Relaxed structures: Pm-3m LaZn(110) on Fm-3m NbC(100)

3 cells of LaZn(110) on 6 of NbC(100), with [1-11] along [011]; the film is strained by +3.7% and −2.2% in the plane and −0.9% along its normal. The learned potential PET-MAD placed the film on the substrate, for up to three pairs of terminations. DFT then relaxed up to 6 Å on each side of the interface, with the rest of the substrate held and the rest of the film rigid, and the same atoms of each slab alone.

The interface (36 C, 15 La, 36 Nb and 15 Zn atoms), relaxed in r2SCAN+rVV10:
102
Lattice="6.3287 0 0 0 9.493 0 0 0 38.4" pbc="T T F"
C 0.004 0 7.185
C 3.168 0 7.185
C 0.004 3.164 7.185
C 3.168 3.164 7.185
C 0.004 6.329 7.185
C 3.168 6.329 7.185
Nb 1.586 1.585 7.402
Nb 4.75 1.585 7.402
Nb 1.586 4.749 7.402
Nb 4.75 4.749 7.402
Nb 1.586 7.913 7.402
Nb 4.75 7.913 7.402
Nb 0.002 0 9.522
Nb 3.166 0 9.522
C 1.584 1.581 9.467
C 4.748 1.581 9.467
Nb 0.002 3.164 9.522
Nb 3.166 3.164 9.522
C 1.584 4.746 9.467
C 4.748 4.746 9.467
Nb 0.002 6.328 9.522
Nb 3.166 6.328 9.522
C 1.584 7.91 9.467
C 4.748 7.91 9.467
C 0 0 11.719
C 3.164 0 11.719
Nb 1.582 1.582 11.719
Nb 4.747 1.582 11.719
C 0 3.164 11.719
C 3.164 3.164 11.719
Nb 1.582 4.747 11.719
Nb 4.747 4.747 11.719
C 0 6.329 11.719
C 3.164 6.329 11.719
Nb 1.582 7.911 11.719
Nb 4.747 7.911 11.719
C 1.582 1.583 13.935
C 4.747 1.581 13.932
C 1.581 4.746 13.932
C 4.745 4.749 13.936
C 1.584 7.911 13.932
C 4.749 7.91 13.936
Nb 3.168 0.003 13.965
Nb 3.168 3.169 13.965
Nb 6.324 3.161 13.963
Nb 3.168 6.328 13.966
Nb 6.326 6.329 13.966
Nb 6.325 9.488 13.965
C 3.164 0.001 16.188
Nb 1.58 1.582 16.158
Nb 4.747 1.581 16.168
C -0.001 3.163 16.189
C 3.16 3.167 16.195
Nb 4.751 4.737 16.164
Nb 1.579 4.75 16.171
C 0.003 6.33 16.183
C 3.16 6.327 16.182
Nb 1.582 7.907 16.171
Nb 4.743 7.921 16.165
C 0.002 9.491 16.196
Nb 3.175 0.026 18.284
Nb 6.316 3.139 18.285
Nb 3.145 3.185 18.302
Nb 3.177 6.328 18.283
Nb 6.317 6.329 18.284
Nb 0.018 9.472 18.304
C 1.582 1.582 18.416
C 4.746 1.582 18.506
C 1.561 4.74 18.492
C 4.741 4.752 18.492
C 1.602 7.918 18.491
C 4.75 7.905 18.497
Zn 1.583 1.581 20.498
Zn 4.31 4.914 20.577
Zn 5.193 7.742 20.586
La 4.747 1.584 21.075
La 1.171 4.691 21.062
La 2.003 7.964 21.06
La 0.459 0.044 23.416
La 2.676 3.073 23.423
La 4.742 6.311 23.394
Zn 5.876 3.238 23.631
Zn 3.604 9.395 23.627
Zn 1.582 6.324 23.735
Zn 1.574 1.581 26.156
La 4.738 1.581 26.156
La 0.519 4.745 26.156
Zn 3.684 4.745 26.156
La 2.629 7.91 26.156
Zn 5.793 7.91 26.156
La 2.634 3.157 28.696
La 4.744 6.321 28.696
La 0.524 9.485 28.696
Zn 5.801 3.161 28.864
Zn 1.582 6.325 28.864
Zn 3.691 9.489 28.864
Zn 1.593 1.571 31.211
Zn 3.703 4.735 31.211
Zn 5.812 7.899 31.211
La 4.756 1.572 31.345
La 0.537 4.737 31.345
La 2.646 7.901 31.345

The strained slab of Pm-3m LaZn(110) alone (15 La and 15 Zn atoms), relaxed in r2SCAN+rVV10:
30
Lattice="6.3287 0 0 0 9.493 0 0 0 24" pbc="T T F"
La 4.761 1.566 6.761
La 0.545 4.726 6.765
La 2.655 7.891 6.762
Zn 1.599 1.559 6.985
Zn 3.711 4.729 6.99
Zn 5.822 7.895 6.987
Zn 5.805 3.156 9.239
Zn 1.597 6.321 9.239
Zn 3.698 9.482 9.238
La 2.644 3.154 9.469
La 4.761 6.32 9.469
La 0.533 9.486 9.469
Zn 1.584 1.579 12.006
La 4.748 1.579 12.006
La 0.529 4.744 12.006
Zn 3.693 4.744 12.006
La 2.638 7.908 12.006
Zn 5.803 7.908 12.006
La 2.643 3.155 14.546
La 4.753 6.319 14.546
La 0.534 9.484 14.546
Zn 5.81 3.159 14.714
Zn 1.591 6.324 14.714
Zn 3.701 9.488 14.714
Zn 1.603 1.569 17.061
Zn 3.712 4.733 17.061
Zn 5.822 7.898 17.061
La 4.765 1.571 17.195
La 0.546 4.735 17.195
La 2.656 7.899 17.195
